Relaxed structures: Cr3Al4In4

In Cr3Al4In4, every In atom was replaced by Mg or Ga. Each began in the structure of Cr3Al4In4, and the atoms and the lattice relaxed within its symmetry.

Cr3Al4In4 (Cm), spin-polarized, not the ground state, relaxed in r2SCAN:
{"group": "Cm", "cell": {"a": 9.465, "b": 4.029, "c": 10.688, "beta": 101.96}, "sites": [["Al", "2a", 0.1898, 0, 0.2791], ["Al", "2a", 0.2289, 0.5, 0.1005], ["Al", "2a", 0.3154, 0.5, 0.7043], ["Al", "2a", 0.3648, 0, 0.541], ["Cr", "2a", 0.011, 0, 0.0114], ["Cr", "2a", 0.0933, 0, 0.6391], ["Cr", "2a", 0.3965, 0.5, 0.36], ["In", "2a", 0.0399, 0.5, 0.8119], ["In", "2a", 0.1279, 0.5, 0.4559], ["In", "2a", 0.2746, 0, 0.9113], ["In", "2a", 0.4579, 0, 0.1855]]}

Cr3Al4In4 (Cm), spin-polarized, not the ground state, relaxed in PBEsol:
{"group": "Cm", "cell": {"a": 9.523, "b": 3.848, "c": 10.415, "beta": 103.92}, "sites": [["Al", "2a", 0.1966, 0, 0.279], ["Al", "2a", 0.2246, 0.5, 0.0994], ["Al", "2a", 0.3098, 0.5, 0.707], ["Al", "2a", 0.3713, 0, 0.5381], ["Cr", "2a", 0.0129, 0, 0.0117], ["Cr", "2a", 0.085, 0, 0.6384], ["Cr", "2a", 0.3978, 0.5, 0.3604], ["In", "2a", 0.0382, 0.5, 0.8136], ["In", "2a", 0.1299, 0.5, 0.457], ["In", "2a", 0.2753, 0, 0.9097], ["In", "2a", 0.4587, 0, 0.1858]]}

Cr3Mg4Al4 (Cm), spin-polarized, relaxed in PBEsol:
{"group": "Cm", "cell": {"a": 8.795, "b": 4.109, "c": 10.609, "beta": 106.92}, "sites": [["Al", "2a", 0.1796, 0, 0.2774], ["Al", "2a", 0.2192, 0.5, 0.0921], ["Al", "2a", 0.3266, 0.5, 0.7227], ["Al", "2a", 0.37, 0, 0.5406], ["Cr", "2a", 0.0033, 0, 0.0101], ["Cr", "2a", 0.0993, 0, 0.635], ["Cr", "2a", 0.3926, 0.5, 0.3543], ["Mg", "2a", 0.0502, 0.5, 0.8142], ["Mg", "2a", 0.1336, 0.5, 0.4585], ["Mg", "2a", 0.2762, 0, 0.9104], ["Mg", "2a", 0.4495, 0, 0.1847]]}

Cr3Al4Ga4 (Cm), relaxed in PBEsol:
{"group": "Cm", "cell": {"a": 8.936, "b": 3.515, "c": 9.747, "beta": 100.81}, "sites": [["Al", "2a", 0.1871, 0, 0.2814], ["Al", "2a", 0.2269, 0.5, 0.0891], ["Al", "2a", 0.312, 0.5, 0.7212], ["Al", "2a", 0.3723, 0, 0.5392], ["Cr", "2a", 0.0009, 0, 0], ["Cr", "2a", 0.0929, 0, 0.6596], ["Cr", "2a", 0.4054, 0.5, 0.3394], ["Ga", "2a", 0.0392, 0.5, 0.8206], ["Ga", "2a", 0.1305, 0.5, 0.461], ["Ga", "2a", 0.2734, 0, 0.9102], ["Ga", "2a", 0.4596, 0, 0.1782]]}

Cr3Mg4Al4 (Cm), held on the lattice of Cr3Al4In4, spin-polarized, relaxed in r2SCAN:
{"group": "Cm", "cell": {"a": 9.47, "b": 4.029, "c": 10.685, "beta": 102.01}, "sites": [["Al", "2a", 0.1807, 0, 0.2744], ["Al", "2a", 0.2242, 0.5, 0.0978], ["Al", "2a", 0.3209, 0.5, 0.7106], ["Al", "2a", 0.3672, 0, 0.5416], ["Cr", "2a", 0.007, 0, 0.0101], ["Cr", "2a", 0.0982, 0, 0.6378], ["Cr", "2a", 0.3935, 0.5, 0.3593], ["Mg", "2a", 0.0483, 0.5, 0.816], ["Mg", "2a", 0.1305, 0.5, 0.4564], ["Mg", "2a", 0.2774, 0, 0.9118], ["Mg", "2a", 0.452, 0, 0.1843]]}

Cr3Mg4Al4 (Cm), held on the lattice of Cr3Al4In4, spin-polarized, relaxed in PBEsol:
{"group": "Cm", "cell": {"a": 9.524, "b": 3.848, "c": 10.415, "beta": 103.93}, "sites": [["Al", "2a", 0.1864, 0, 0.2751], ["Al", "2a", 0.2215, 0.5, 0.0978], ["Al", "2a", 0.317, 0.5, 0.7133], ["Al", "2a", 0.3745, 0, 0.5397], ["Cr", "2a", 0.0102, 0, 0.0105], ["Cr", "2a", 0.0918, 0, 0.6358], ["Cr", "2a", 0.3924, 0.5, 0.3596], ["Mg", "2a", 0.0456, 0.5, 0.8173], ["Mg", "2a", 0.1306, 0.5, 0.456], ["Mg", "2a", 0.2772, 0, 0.9106], ["Mg", "2a", 0.4527, 0, 0.1843]]}
